Relaxed structures from a DFT study of Ru on Hf's site in free-standing monolayer 1T-HfS2

They can include metastable forms and reference structures, such as a clean host or a free molecule. Learned potentials proposed many of the starting structures, and made any amorphous part.

A slab (Hf35RuS72, charge -1, net moment 1 μB), relaxed in r2SCAN+rVV10:
108
Lattice="21.7999 0 0 -10.8999 18.8793 0 0 0 19" pbc="T T F"
S 1.741 1 8.058
S 5.427 1.036 8.058
S 9.078 1.042 8.063
S 12.724 1.042 8.065
S 16.374 1.037 8.065
S 20.06 1.004 8.071
S -0.002 4.176 8.066
S 3.608 4.179 8.062
S 7.261 4.192 8.053
S 10.9 4.193 8.058
S 14.538 4.192 8.055
S 18.189 4.18 8.065
S -1.807 7.333 8.073
S 1.806 7.333 8.072
S 5.44 7.34 8.064
S 9.081 7.344 8.058
S 12.719 7.344 8.058
S 16.359 7.34 8.065
S -3.629 10.49 8.069
S 0.001 10.486 8.074
S 3.63 10.491 8.071
S 7.264 10.499 8.066
S 10.9 10.495 8.054
S 14.536 10.497 8.064
S -5.451 13.645 8.07
S -1.817 13.635 8.073
S 1.82 13.636 8.075
S 5.452 13.649 8.074
S 9.085 13.664 8.063
S 12.716 13.661 8.06
S -7.278 16.788 8.06
S -3.643 16.777 8.069
S 0.002 16.777 8.069
S 3.646 16.777 8.074
S 7.282 16.793 8.067
S 10.904 16.87 8.058
Ru 0 0 9.499
Hf 3.535 -0.001 9.494
Hf 7.232 0 9.497
Hf 10.9 0 9.499
Hf 14.567 0 9.502
Hf 18.262 0.002 9.504
Hf 1.759 3.047 9.499
Hf -1.768 3.061 9.505
Hf 5.42 3.131 9.471
Hf 9.073 3.14 9.49
Hf 12.724 3.14 9.491
Hf 16.375 3.133 9.477
Hf -3.615 6.263 9.5
Hf 0.002 6.26 9.527
Hf 3.614 6.259 9.499
Hf 7.255 6.289 9.489
Hf 10.899 6.294 9.49
Hf 14.542 6.29 9.491
Hf -5.45 9.44 9.499
Hf -1.817 9.428 9.509
Hf 1.819 9.427 9.51
Hf 5.45 9.44 9.501
Hf 9.081 9.451 9.491
Hf 12.718 9.452 9.491
Hf -7.284 12.617 9.499
Hf -3.642 12.59 9.509
Hf 0.001 12.585 9.511
Hf 3.645 12.59 9.512
Hf 7.288 12.622 9.501
Hf 10.898 12.619 9.472
Hf -5.476 15.748 9.52
Hf -1.825 15.739 9.508
Hf 1.826 15.739 9.509
Hf 5.478 15.747 9.528
Hf -9.133 15.817 9.494
Hf 9.14 15.835 9.5
S -0.003 2.008 10.941
S 3.619 2.086 10.931
S 7.254 2.101 10.925
S 10.899 2.102 10.93
S 14.543 2.102 10.929
S 18.178 2.091 10.938
S -1.816 5.219 10.939
S 1.815 5.214 10.936
S 5.448 5.23 10.926
S 9.08 5.243 10.925
S 12.718 5.244 10.926
S 16.351 5.233 10.929
S -3.636 8.382 10.936
S 0 8.383 10.946
S 3.637 8.38 10.935
S 7.271 8.388 10.931
S 10.899 8.394 10.926
S 14.53 8.389 10.931
S -5.459 11.54 10.935
S -1.819 11.535 10.942
S 1.82 11.535 10.943
S 5.461 11.539 10.936
S 9.095 11.546 10.929
S 12.707 11.546 10.927
S -7.288 14.699 10.934
S -3.638 14.687 10.944
S 0.001 14.687 10.942
S 3.64 14.688 10.947
S 7.293 14.701 10.937
S 10.903 14.703 10.932
S -5.474 17.842 10.934
S -1.823 17.837 10.934
S 1.822 17.837 10.936
S 5.472 17.843 10.94
S -9.161 17.875 10.927
S 9.159 17.88 10.94

A slab (Hf35RuS72, charge -1, net moment 1 μB), relaxed in HSE06:
108
Lattice="21.8967 0 0 -10.9484 18.9631 0 0 0 19" pbc="T T F"
S 1.744 1.005 8.075
S 5.452 1.04 8.063
S 9.118 1.044 8.067
S 12.779 1.045 8.068
S 16.447 1.041 8.068
S 20.153 1.006 8.083
S -0.001 4.201 8.072
S 3.626 4.2 8.065
S 7.293 4.21 8.052
S 10.949 4.21 8.056
S 14.604 4.21 8.055
S 18.27 4.2 8.067
S -1.814 7.368 8.081
S 1.813 7.368 8.08
S 5.463 7.373 8.066
S 9.121 7.376 8.054
S 12.777 7.376 8.056
S 16.433 7.373 8.068
S -3.644 10.538 8.078
S 0 10.533 8.084
S 3.644 10.538 8.076
S 7.294 10.545 8.065
S 10.949 10.541 8.051
S 14.603 10.544 8.066
S -5.473 13.707 8.079
S -1.825 13.696 8.084
S 1.826 13.697 8.084
S 5.475 13.71 8.079
S 9.124 13.724 8.065
S 12.774 13.723 8.064
S -3.659 16.85 8.079
S -7.309 16.86 8.07
S 0.001 16.85 8.078
S 3.661 16.85 8.081
S 7.311 16.865 8.074
S 10.95 16.95 8.078
Ru -0.001 0 9.5
Hf 3.549 -0.001 9.497
Hf 7.263 0 9.5
Hf 10.948 0 9.502
Hf 14.634 0 9.502
Hf 18.347 0.001 9.507
Hf -1.775 3.074 9.505
Hf 1.77 3.067 9.5
Hf 5.445 3.145 9.47
Hf 16.448 3.146 9.475
Hf 9.114 3.154 9.485
Hf 12.781 3.154 9.487
Hf -3.631 6.29 9.502
Hf 0.001 6.29 9.533
Hf 3.63 6.288 9.5
Hf 7.288 6.317 9.483
Hf 10.948 6.321 9.483
Hf 14.608 6.317 9.487
Hf -5.474 9.482 9.501
Hf -1.826 9.47 9.516
Hf 1.827 9.47 9.516
Hf 5.475 9.482 9.499
Hf 9.122 9.492 9.483
Hf 12.774 9.493 9.485
Hf -3.659 12.646 9.516
Hf 0.001 12.642 9.517
Hf 3.661 12.646 9.515
Hf -7.317 12.673 9.5
Hf 7.319 12.676 9.498
Hf 10.947 12.673 9.469
Hf -5.5 15.818 9.528
Hf -1.833 15.809 9.516
Hf 1.834 15.809 9.516
Hf 5.502 15.818 9.531
Hf -9.174 15.888 9.501
Hf 9.176 15.898 9.505
S -0.001 2.013 10.926
S 3.638 2.099 10.929
S 7.288 2.113 10.921
S 10.948 2.113 10.924
S 14.607 2.113 10.923
S 18.257 2.102 10.935
S -1.825 5.242 10.939
S 1.825 5.24 10.937
S 5.474 5.255 10.92
S 9.122 5.267 10.916
S 12.773 5.267 10.917
S 16.422 5.256 10.924
S -3.654 8.419 10.935
S 0.001 8.423 10.949
S 3.655 8.418 10.933
S 7.305 8.425 10.922
S 10.948 8.43 10.915
S 14.592 8.426 10.924
S -5.485 11.59 10.934
S -1.827 11.587 10.945
S 1.829 11.587 10.945
S 5.486 11.589 10.932
S 9.135 11.595 10.919
S 12.762 11.595 10.919
S -7.32 14.762 10.936
S -3.654 14.752 10.948
S 0.001 14.752 10.945
S 3.656 14.752 10.948
S 7.322 14.761 10.937
S 10.95 14.761 10.931
S -5.498 17.923 10.935
S -1.831 17.918 10.934
S 1.831 17.918 10.935
S 5.496 17.922 10.94
S -9.206 17.958 10.92
S 9.204 17.958 10.93

A slab (Hf35RuS72, charge -2), relaxed in r2SCAN+rVV10:
108
Lattice="21.7999 0 0 -10.8999 18.8793 0 0 0 19" pbc="T T F"
S 1.731 0.996 8.021
S 20.075 0.994 8.027
S 7.255 4.189 8.044
S 10.9 4.19 8.046
S 14.546 4.188 8.043
S 9.078 7.345 8.047
S 12.722 7.345 8.046
S 10.9 10.502 8.044
S 10.901 16.875 8.015
S 5.412 1.029 8.06
S 9.074 1.037 8.059
S 12.727 1.037 8.06
S 16.389 1.028 8.06
S 0 4.167 8.058
S 3.598 4.172 8.059
S 18.203 4.171 8.059
S -1.801 7.33 8.074
S 1.802 7.33 8.074
S 5.435 7.339 8.06
S 16.366 7.339 8.059
S -3.626 10.493 8.071
S 0.001 10.486 8.08
S 3.627 10.492 8.072
S 7.261 10.502 8.06
S 14.539 10.503 8.059
S -1.819 13.637 8.08
S 1.82 13.637 8.081
S -5.452 13.655 8.074
S 5.452 13.654 8.075
S 9.085 13.677 8.059
S 12.715 13.677 8.059
S -7.291 16.796 8.058
S -3.652 16.774 8.074
S 0 16.774 8.072
S 3.652 16.774 8.075
S 7.291 16.796 8.059
Hf 3.454 -0.001 9.501
Hf 7.202 0 9.496
Hf 10.899 0 9.495
Hf 14.596 -0.001 9.497
Hf 18.341 0 9.501
Hf -1.73 2.996 9.499
Hf 1.73 2.994 9.497
Hf 5.398 3.115 9.459
Hf 9.067 3.135 9.475
Hf 12.733 3.134 9.476
Hf 16.401 3.117 9.459
Hf -3.602 6.24 9.496
Hf 0.001 6.233 9.534
Hf 3.603 6.239 9.496
Hf 7.248 6.285 9.477
Hf 10.9 6.294 9.474
Hf 14.551 6.286 9.476
Hf -5.451 9.441 9.495
Hf -1.819 9.42 9.515
Hf 1.819 9.42 9.516
Hf 5.451 9.441 9.497
Hf 9.081 9.461 9.477
Hf 12.719 9.462 9.476
Hf -7.299 12.644 9.496
Hf -3.652 12.595 9.516
Hf 0 12.587 9.517
Hf 3.653 12.594 9.517
Hf 7.3 12.642 9.496
Hf 10.9 12.648 9.459
Hf -1.834 15.745 9.516
Hf 1.833 15.745 9.516
Hf -5.504 15.763 9.536
Hf 5.502 15.762 9.536
Hf -9.174 15.889 9.499
Hf 9.173 15.888 9.499
Ru -10.891 18.862 9.501
S 3.61 2.085 10.938
S 7.25 2.105 10.919
S 10.9 2.106 10.92
S 14.551 2.105 10.919
S 18.19 2.085 10.939
S -1.815 5.203 10.935
S 1.815 5.202 10.934
S 5.448 5.225 10.919
S 9.081 5.243 10.911
S 12.719 5.243 10.911
S 16.352 5.226 10.918
S -3.639 8.376 10.932
S 0 8.378 10.948
S 3.639 8.376 10.933
S 7.274 8.387 10.921
S 10.9 8.394 10.912
S 14.527 8.387 10.92
S -5.464 11.539 10.932
S -1.821 11.534 10.945
S 1.821 11.535 10.946
S 5.465 11.54 10.933
S 9.099 11.549 10.919
S 12.701 11.549 10.919
S -7.301 14.705 10.936
S -3.644 14.69 10.949
S 0 14.689 10.946
S 3.645 14.69 10.95
S 7.302 14.705 10.936
S 10.9 14.711 10.939
S -5.485 17.85 10.937
S -1.826 17.843 10.932
S 1.826 17.842 10.933
S 5.487 17.849 10.937
S 0.002 1.992 10.972
S -9.164 17.875 10.985
S 9.17 17.878 10.98

A slab (Hf35RuS72, charge -2, net moment 2 μB), relaxed in r2SCAN+rVV10:
108
Lattice="21.7999 0 0 -10.8999 18.8793 0 0 0 19" pbc="T T F"
S 0 10.486 8.047
S 1.738 1.01 8.061
S 5.424 1.038 8.067
S 9.077 1.047 8.073
S 12.724 1.049 8.071
S 16.377 1.039 8.067
S 20.064 1.01 8.061
S 0 4.184 8.059
S 3.616 4.182 8.056
S 7.264 4.193 8.067
S 10.901 4.195 8.068
S 14.537 4.194 8.07
S 18.183 4.183 8.058
S -1.809 7.333 8.063
S 1.809 7.334 8.059
S 5.447 7.339 8.064
S 9.084 7.341 8.07
S 12.72 7.341 8.076
S 16.353 7.337 8.064
S -3.633 10.49 8.058
S 3.635 10.491 8.057
S 7.271 10.494 8.058
S 10.902 10.492 8.065
S 14.531 10.493 8.059
S -5.457 13.649 8.063
S -1.821 13.638 8.052
S 1.822 13.639 8.057
S 5.457 13.648 8.061
S 9.088 13.66 8.063
S 12.713 13.659 8.062
S -7.286 16.792 8.064
S -3.647 16.782 8.059
S 0.001 16.785 8.06
S 3.647 16.783 8.059
S 7.287 16.792 8.063
S 10.901 16.868 8.072
Ru 0.002 -0.002 9.499
Hf 3.519 -0.001 9.503
Hf 7.227 -0.001 9.503
Hf 10.899 0 9.503
Hf 14.57 0.002 9.502
Hf 18.275 0.003 9.499
Hf -1.773 3.07 9.495
Hf 1.77 3.071 9.496
Hf 5.425 3.131 9.483
Hf 9.077 3.141 9.507
Hf 12.723 3.142 9.508
Hf 16.373 3.136 9.485
Hf -3.618 6.27 9.5
Hf -0.002 6.269 9.515
Hf 3.616 6.269 9.497
Hf 7.258 6.291 9.505
Hf 10.902 6.294 9.513
Hf 14.544 6.292 9.51
Hf -5.45 9.44 9.499
Hf -1.82 9.432 9.495
Hf 1.816 9.432 9.496
Hf 5.45 9.44 9.497
Hf 9.084 9.447 9.502
Hf 12.72 9.449 9.505
Hf -7.282 12.612 9.499
Hf -3.644 12.589 9.493
Hf -0.002 12.586 9.489
Hf 3.642 12.588 9.493
Hf 7.286 12.612 9.496
Hf 10.901 12.611 9.483
Hf -5.475 15.747 9.518
Hf -1.825 15.737 9.497
Hf 1.821 15.739 9.496
Hf 5.472 15.747 9.515
Hf -9.13 15.81 9.506
Hf 9.127 15.814 9.504
S 0 2.009 10.925
S 3.613 2.089 10.936
S 7.251 2.098 10.944
S 10.898 2.095 10.945
S 14.548 2.097 10.946
S 18.186 2.088 10.937
S -1.812 5.221 10.938
S 1.813 5.22 10.934
S 5.441 5.233 10.935
S 9.076 5.242 10.945
S 16.358 5.231 10.938
S -3.631 8.386 10.941
S -0.001 8.388 10.934
S 3.631 8.385 10.937
S 7.264 8.39 10.939
S 14.534 8.391 10.943
S -5.453 11.541 10.936
S -1.82 11.538 10.926
S 1.817 11.538 10.93
S 5.453 11.54 10.931
S 9.089 11.547 10.937
S 12.709 11.547 10.936
S -7.284 14.696 10.943
S -3.638 14.685 10.934
S 0 14.683 10.936
S 3.637 14.685 10.933
S 7.284 14.696 10.94
S 10.899 14.696 10.939
S -5.479 17.84 10.936
S -1.825 17.831 10.935
S 1.823 17.831 10.932
S 5.477 17.84 10.936
S -9.162 17.867 10.943
S 9.163 17.87 10.938
S 12.721 5.242 10.951
S 10.899 8.395 10.953

A slab (Hf35RuS72, charge -2), relaxed in HSE06:
108
Lattice="21.8967 0 0 -10.9484 18.9631 0 0 0 19" pbc="T T F"
S 1.737 1.002 8.032
S 20.163 1 8.038
S 7.288 4.208 8.048
S 14.609 4.208 8.049
S 9.119 7.377 8.05
S 10.949 10.547 8.045
S 10.949 16.953 8.023
S 5.439 1.033 8.066
S 9.114 1.041 8.068
S 12.782 1.041 8.068
S 16.458 1.034 8.066
S -0.001 4.189 8.067
S 3.614 4.193 8.064
S 10.948 4.208 8.052
S 18.283 4.193 8.066
S -1.809 7.364 8.083
S 1.808 7.364 8.082
S 5.458 7.372 8.064
S 12.778 7.377 8.051
S 16.438 7.373 8.067
S -3.642 10.54 8.08
S -0.001 10.533 8.089
S 3.641 10.54 8.077
S 7.292 10.549 8.063
S 14.605 10.549 8.065
S -5.475 13.716 8.083
S -1.827 13.698 8.09
S 1.826 13.698 8.088
S 5.475 13.716 8.08
S 9.124 13.736 8.06
S 12.773 13.738 8.063
S -3.667 16.848 8.084
S -0.001 16.848 8.08
S 3.666 16.849 8.082
S -7.321 16.87 8.065
S 7.321 16.871 8.064
Hf 3.465 -0.001 9.501
Hf 7.233 0 9.501
Hf 10.947 0 9.501
Hf 14.661 0 9.501
Hf 18.427 0 9.502
Hf -1.735 3.006 9.503
Hf 1.734 3.004 9.501
Hf 5.421 3.13 9.459
Hf 9.106 3.149 9.478
Hf 12.789 3.149 9.479
Hf 16.473 3.132 9.46
Hf -3.618 6.267 9.501
Hf 0 6.262 9.541
Hf 3.618 6.266 9.499
Hf 7.28 6.313 9.476
Hf 10.948 6.322 9.475
Hf 14.616 6.314 9.478
Hf -5.475 9.483 9.499
Hf -1.827 9.462 9.521
Hf 1.827 9.462 9.52
Hf 5.475 9.483 9.497
Hf 9.122 9.503 9.475
Hf 12.775 9.504 9.476
Hf 0 12.643 9.522
Hf -7.333 12.701 9.499
Hf -3.669 12.651 9.521
Hf 3.668 12.651 9.519
Hf 7.333 12.699 9.495
Hf 10.948 12.704 9.454
Hf -5.528 15.834 9.543
Hf -1.842 15.815 9.522
Hf 1.841 15.815 9.52
Hf 5.526 15.832 9.539
Hf -9.218 15.965 9.5
Hf 9.215 15.964 9.498
Ru -10.941 18.949 9.501
S 3.628 2.095 10.936
S 7.281 2.116 10.918
S 10.948 2.116 10.92
S 14.614 2.116 10.918
S 18.268 2.095 10.937
S -1.824 5.228 10.937
S 1.825 5.228 10.936
S 5.473 5.25 10.916
S 16.423 5.249 10.918
S 9.121 5.267 10.909
S 12.774 5.267 10.909
S -3.656 8.415 10.933
S 3.656 8.415 10.931
S 7.306 8.425 10.916
S 10.948 8.431 10.907
S 14.59 8.425 10.919
S -5.49 11.59 10.933
S -1.829 11.586 10.947
S 1.83 11.586 10.946
S 5.49 11.59 10.929
S 9.139 11.6 10.913
S 12.756 11.6 10.914
S -7.334 14.769 10.936
S 0 14.755 10.947
S 3.661 14.755 10.949
S 7.334 14.769 10.932
S 10.947 14.774 10.933
S -5.51 17.93 10.937
S -1.834 17.922 10.934
S 1.834 17.922 10.933
S 5.509 17.929 10.936
S 0.002 2.002 10.966
S 0 8.417 10.95
S -3.66 14.755 10.952
S -9.206 17.956 10.977
S 9.21 17.956 10.971

A slab (Hf35RuS72, charge +2, net moment 2 μB), relaxed in HSE06:
108
Lattice="21.8967 0 0 -10.9484 18.9631 0 0 0 19" pbc="T T F"
S 10.947 4.208 8.044
S 5.462 7.367 8.048
S 9.118 7.378 8.044
S 12.777 7.379 8.046
S -3.655 10.536 8.048
S -0.002 10.53 8.04
S 3.652 10.534 8.044
S -1.833 13.7 8.045
S 1.829 13.699 8.042
S -0.002 16.858 8.048
S 1.719 0.993 8.116
S 5.421 1.033 8.077
S 9.108 1.046 8.052
S 12.785 1.047 8.051
S 16.474 1.035 8.077
S 20.175 0.996 8.117
S -0.002 4.177 8.086
S 3.607 4.178 8.073
S 7.281 4.203 8.051
S 14.613 4.204 8.051
S 18.287 4.179 8.075
S -1.824 7.358 8.052
S 1.821 7.358 8.05
S 16.432 7.368 8.051
S 7.301 10.55 8.051
S 10.948 10.556 8.057
S 14.594 10.551 8.055
S -5.491 13.708 8.062
S 5.489 13.707 8.056
S 9.136 13.749 8.082
S 12.76 13.748 8.085
S -7.333 16.869 8.096
S -3.669 16.861 8.06
S 3.666 16.862 8.055
S 7.333 16.871 8.093
S 10.949 16.97 8.123
Ru 10.945 18.955 9.333
Hf 7.298 0.005 9.49
Hf 10.948 0 9.485
Hf 14.598 0.006 9.488
Hf 5.462 3.153 9.493
Hf 9.119 3.16 9.478
Hf 12.774 3.159 9.478
Hf 16.431 3.155 9.49
Hf -0.001 6.327 9.48
Hf 3.653 6.315 9.482
Hf 7.298 6.315 9.477
Hf 10.947 6.318 9.471
Hf 14.596 6.316 9.48
Hf 18.24 6.315 9.485
Hf -1.827 9.481 9.475
Hf 1.825 9.481 9.473
Hf 5.473 9.478 9.482
Hf 9.125 9.48 9.481
Hf 12.769 9.48 9.484
Hf 16.421 9.479 9.487
Hf -3.65 12.64 9.482
Hf -0.001 12.641 9.468
Hf 3.648 12.64 9.475
Hf 7.302 12.636 9.49
Hf 10.948 12.649 9.502
Hf 14.592 12.637 9.495
Hf -5.467 15.8 9.494
Hf -1.824 15.803 9.482
Hf 1.823 15.803 9.478
Hf 5.465 15.8 9.487
Hf -1.806 3.169 9.564
Hf 1.804 3.169 9.557
Hf -9.104 15.808 9.574
Hf 9.102 15.805 9.57
Hf -7.302 18.942 9.56
Hf 7.299 18.943 9.561
S 0 1.938 10.876
S 3.635 2.099 10.949
S 7.291 2.105 10.919
S 10.947 2.105 10.91
S 14.603 2.104 10.918
S -1.813 5.261 10.947
S 1.811 5.261 10.945
S 5.468 5.262 10.916
S 9.121 5.265 10.908
S 12.772 5.264 10.909
S 16.426 5.261 10.918
S -3.646 8.419 10.914
S 0 8.421 10.911
S 3.644 8.42 10.911
S 7.296 8.424 10.91
S 10.946 8.424 10.911
S 14.597 8.424 10.913
S -5.478 11.59 10.919
S -1.824 11.585 10.908
S 1.824 11.585 10.906
S 5.475 11.591 10.914
S 9.121 11.59 10.923
S 12.771 11.589 10.926
S -3.653 14.748 10.921
S 0 14.745 10.909
S 3.651 14.747 10.914
S -1.832 17.908 10.917
S 1.831 17.907 10.914
S 5.486 17.901 10.948
S -9.275 17.993 10.881
S 9.27 17.992 10.881
S 18.257 2.098 10.951
S -7.299 14.759 10.959
S 7.295 14.76 10.953
S 10.946 14.757 10.96
S -5.49 17.903 10.952

A slab (Hf35RuS72, charge +1, net moment 1 μB), relaxed in HSE06:
108
Lattice="21.8967 0 0 -10.9484 18.9631 0 0 0 19" pbc="T T F"
S 12.7 13.661 7.944
S -7.245 16.937 7.885
S 10.859 16.989 7.936
S 5.563 1.156 7.986
S 10.913 10.376 8
S -5.456 13.683 7.98
S -3.604 16.897 8.029
S 9.124 1.089 8.119
S 12.747 1.082 8.112
S 16.349 1.106 8.06
S 20.091 1.067 8.08
S 14.558 4.241 8.109
S 18.254 4.22 8.11
S -1.795 7.354 8.138
S 12.745 7.364 8.135
S 16.417 7.363 8.102
S -3.625 10.515 8.068
S 0.028 10.519 8.135
S 14.579 10.505 8.059
S -1.79 13.689 8.06
S 1.86 13.693 8.129
S 0.026 16.876 8.09
S 3.666 16.861 8.121
S 7.262 16.919 8.062
S 1.662 0.89 8.238
S 0.014 4.186 8.16
S 3.615 4.188 8.189
S 7.288 4.232 8.172
S 10.922 4.234 8.162
S 1.82 7.359 8.181
S 5.459 7.371 8.202
S 9.102 7.365 8.18
S 3.659 10.54 8.172
S 7.302 10.555 8.193
S 5.513 13.721 8.164
S 9.197 13.817 8.225
Hf -9.09 15.834 9.076
Hf 3.818 0.126 9.231
Hf 10.935 12.378 9.258
Hf 18.232 0.077 9.441
Hf -7.271 12.644 9.421
Hf -5.441 15.803 9.391
Hf 10.977 0.01 9.543
Hf 14.601 0.02 9.541
Hf 16.419 3.182 9.517
Hf -3.63 6.3 9.539
Hf -5.446 9.475 9.485
Hf -3.628 12.638 9.458
Hf 0.023 12.637 9.543
Hf -1.802 15.793 9.474
Hf 1.837 15.811 9.539
Hf 9.136 16.105 9.481
Ru 10.731 18.849 9.513
Hf -3.577 18.958 9.539
Hf 1.747 3.028 9.6
Hf 20.089 3.096 9.566
Hf 5.466 3.224 9.604
Hf 9.124 3.166 9.608
Hf 12.767 3.168 9.574
Hf -0.005 6.276 9.618
Hf 3.601 6.297 9.61
Hf 7.276 6.32 9.614
Hf 10.944 6.31 9.621
Hf 14.613 6.302 9.551
Hf 9.058 9.428 9.622
Hf 12.826 9.415 9.562
Hf -1.809 9.466 9.552
Hf 1.825 9.473 9.611
Hf 5.456 9.504 9.603
Hf 3.676 12.659 9.591
Hf 7.337 12.725 9.604
Hf 5.48 15.847 9.6
S -7.375 14.834 10.71
S 12.726 11.672 10.841
S -5.569 17.918 10.813
S 3.662 1.963 10.928
S -5.503 11.636 10.885
S -1.85 11.613 10.943
S 9.244 11.632 10.94
S -3.687 14.768 10.871
S -9.747 17.581 10.932
S -0.068 1.915 10.954
S 7.282 2.073 10.992
S 10.947 2.097 11.008
S 14.596 2.123 10.976
S 18.203 2.124 10.956
S -1.849 5.245 11.003
S 1.805 5.191 11.035
S 9.114 5.266 11.047
S 12.786 5.275 11.015
S 16.417 5.279 10.979
S -3.668 8.446 10.958
S -0.015 8.427 11.018
S 3.646 8.423 11.04
S 10.968 8.452 11.008
S 14.62 8.456 10.977
S 1.826 11.611 11.008
S 5.511 11.626 11.027
S -0.016 14.764 10.951
S 3.657 14.78 11.004
S 7.39 14.849 10.969
S -1.841 17.887 10.956
S 1.813 17.918 10.976
S 5.463 17.968 10.962
S 8.976 18.058 10.982
S 5.456 5.252 11.059
S 7.29 8.434 11.064
S 11.244 15.691 11.115

A slab (Hf35RuS72, charge +2, net moment 2 μB), relaxed in rev-vdW-DF2:
108
Lattice="21.7761 0 0 -10.888 18.8586 0 0 0 19" pbc="T T F"
S 12.636 13.569 7.903
S -7.202 16.852 7.869
S 10.785 16.937 7.935
S 16.242 1.108 8.044
S 19.982 1.051 8.021
S 5.539 1.157 8.02
S 10.858 10.318 8.03
S -5.421 13.612 7.963
S -1.778 13.624 8.049
S -3.58 16.821 8.039
S 7.22 16.796 8.03
S 12.673 1.086 8.142
S 0.024 4.171 8.121
S 14.472 4.216 8.138
S 18.144 4.19 8.092
S -1.785 7.311 8.116
S 16.317 7.311 8.105
S 14.494 10.431 8.057
S -3.607 10.453 8.052
S 0.031 10.462 8.114
S 1.846 13.626 8.114
S 5.478 13.64 8.138
S 0.024 16.799 8.103
S 3.634 16.779 8.112
S 1.654 0.9 8.237
S 9.075 1.094 8.162
S 3.622 4.172 8.193
S 7.257 4.21 8.22
S 10.863 4.214 8.213
S 1.825 7.316 8.167
S 5.451 7.327 8.217
S 9.062 7.327 8.226
S 12.671 7.318 8.173
S 3.648 10.476 8.158
S 7.278 10.486 8.193
S 9.135 13.723 8.155
Hf -9.017 15.718 9.053
Hf 3.802 0.122 9.266
Hf 10.893 12.324 9.283
Hf 18.111 0.075 9.381
Hf -7.216 12.562 9.413
Hf -5.403 15.716 9.396
Hf -1.791 3.099 9.528
Hf 16.329 3.167 9.546
Hf -3.608 6.272 9.539
Hf -5.41 9.421 9.495
Hf -1.798 9.416 9.545
Hf -3.605 12.568 9.453
Hf 0.017 12.565 9.542
Hf -1.795 15.706 9.493
Hf 9.041 15.881 9.454
Ru 10.631 18.757 9.519
Hf 10.913 0.013 9.593
Hf 14.508 0.021 9.572
Hf 1.765 3.051 9.582
Hf 12.697 3.155 9.635
Hf 0 6.255 9.608
Hf 3.587 6.272 9.633
Hf 14.536 6.269 9.599
Hf 1.813 9.425 9.607
Hf 5.422 9.442 9.619
Hf 12.763 9.365 9.607
Hf 3.641 12.587 9.581
Hf 7.266 12.614 9.592
Hf 1.812 15.721 9.555
Hf 5.417 15.757 9.582
Hf -3.555 18.853 9.593
Hf 5.445 3.206 9.669
Hf 9.078 3.151 9.68
Hf 7.245 6.288 9.678
Hf 10.889 6.278 9.691
Hf 9.022 9.379 9.682
S -7.352 14.754 10.719
S -5.469 11.576 10.904
S 12.669 11.631 10.874
S -3.675 14.68 10.896
S -9.701 17.465 10.919
S -5.552 17.803 10.859
S 8.95 17.967 10.947
S -0.058 1.912 10.961
S 3.618 1.953 10.97
S 14.54 2.102 11.028
S 18.14 2.081 10.95
S -1.829 5.193 11.005
S 16.352 5.242 11.02
S -3.636 8.393 10.978
S -0.015 8.377 11.028
S 14.558 8.418 11.026
S -1.84 11.545 10.958
S 1.816 11.547 11.022
S 5.479 11.579 11.048
S 9.19 11.611 10.966
S -0.016 14.675 10.981
S 3.642 14.695 11.021
S 7.352 14.769 10.982
S -1.829 17.775 11.014
S 1.817 17.809 11.024
S 5.469 17.862 10.965
S 7.237 2.056 11.069
S 10.896 2.079 11.085
S 1.787 5.167 11.055
S 5.415 5.233 11.12
S 9.066 5.243 11.131
S 12.731 5.247 11.09
S 3.621 8.39 11.07
S 7.243 8.408 11.122
S 10.917 8.423 11.081
S 11.132 15.536 11.083
